Relaxed surfaces of ZrSe (P-6m2)

Miller indices refer to the conventional cell with roughly a = 3.6 Å, c = 3.6 Å. A slab's termination, or an adsorbate's site, needn't be the most stable one. Unless it was free, the lattice is the bulk crystal's, which may come from another functional.

A (11-20) slab (5 Se and 5 Zr atoms), relaxed in r2SCAN:
10
Lattice="3.6274 0 0 0 6.1988 0 0 0 22.1577" pbc="T T F"
Se 1.814 4.073 7.262
Zr 0 5.949 7.899
Se 1.814 1.154 9.275
Zr 0 3.231 9.261
Zr 0 0.067 11.079
Se 1.814 4.181 11.079
Se 1.814 1.154 12.883
Zr 0 3.231 12.896
Zr 0 5.949 14.259
Se 1.814 4.073 14.895

A (11-20) slab with H added as an adsorbate (1 H, 10 Se and 10 Zr atoms), relaxed in r2SCAN with the first 12 atoms held:
21
Lattice="3.6274 6.1988 0 -3.6274 6.1988 0 0 0 22.1577" pbc="T T F"
Se -1.814 4.073 6.012
Se 1.814 4.073 6.012
Zr 0 5.949 6.649
Zr 0 12.148 6.649
Zr 0 3.231 8.011
Se -1.814 7.353 8.025
Se 1.814 7.353 8.025
Zr 0 9.429 8.011
Zr 0 0.067 9.829
Se -1.814 4.181 9.829
Se 1.814 4.181 9.829
Zr 0 6.266 9.829
Se -1.814 7.375 11.524
Zr 0.017 3.227 11.65
Zr -0.017 9.426 11.65
Se 1.814 7.313 11.68
Zr -3.446 6.092 13.18
Zr -0.182 6.092 13.18
Se -1.814 3.995 13.527
Se 1.814 4.237 13.596
H -1.814 6.761 14.246
